Computed properties of SrRuTeO6 (P-31m)

This crystal was derived from SrPtTeO6 (P312; itself a constructed crystal) by replacing Pt by Ru, then rearranging the Te and Ru atoms into a pattern of space group P-31m.

Structure relaxed by r2SCAN in the program VASP. Relaxed separately: the machine-learned potential MACE-MPA-0+D3(BJ) and N12 (VASP).

Computing times, on virtual CPUs of a shared Intel Xeon server
Method | k-points | One run
r2SCAN (VASP) | 5×5×2 | not given
r2SCAN (GPAW) | 5×5×2 | 37 min on 8 CPUs
N12 (VASP) | 5×5×2 | not given
mBJ (VASP) | 5×5×2 | not given
SCAN0 (VASP) | 3×3×1 | not given
HSE06 (VASP) | 3×3×1 | not given
MACE-MPA-0+D3(BJ) | n/a | under 1 s on 1 CPU
PBEsol+DMFT (w2dynamics) | 8×8×4 | not given
One run is the wall time to compute the 18-atom cell from scratch, at fixed geometry with those k-points, plus any analysis of its bands, orbitals and charges, which differs between methods. DMFT's k-points and times are for primitive cells, which can have fewer atoms, and one run covers its bands and all the iterations of its loop.

A machine-learned potential finds that this structure, once disturbed, distorts and gains at least 43 meV per atom. N12 is a nonseparable gradient functional of the Minnesota family, fitted to molecules and solids.

Trigonal, P-31m (No. 162), with a = 5.388 Å, c = 10.375 Å
O 6k (0, 0.3757, 0.1050), 6k (0, 0.3882, 0.5984)
Sr 2e (0, 0, 0.2742)
Te 2c (1/3, 2/3, 0)
Ru 2d (1/3, 2/3, 1/2)

Sr has 6 O at 2.47 to 2.68 Å; Te has 6 O at 2.01 Å; Ru has 6 O at 1.96 Å.

At 0 K, MACE-MPA-0+D3(BJ) finds it unstable, with imaginary vibration at the zone centre (down to 330i cm⁻¹). In r2SCAN another ordering, of space group P-31c, lies 193 meV/atom lower.

Formation energy (eV/atom): r2SCAN gives −1.577, MACE-MPA-0+D3(BJ) gives −1.640, N12 gives −1.409
Volume per atom (Å³): r2SCAN gives 14.49, MACE-MPA-0+D3(BJ) gives 14.92, N12 gives 14.33
Bulk modulus (GPa): MACE-MPA-0+D3(BJ) gives 75

It has no band gap in r2SCAN. Dynamical mean-field theory (PBEsol+DMFT in w2dynamics; U = 4.8 eV and J = 0.62 eV on Ru d; a static U of 8 eV on O p and 2 eV on Te p) describes the paramagnet at 600 K. Such results depend on U and J, and some true Mott insulators stay metals. The paramagnet is a metal whose quasiparticles are damped, so its mass enhancement is rough. It has a mass enhancement of 1.8 and unscreened d moments of up to 1.0 μB.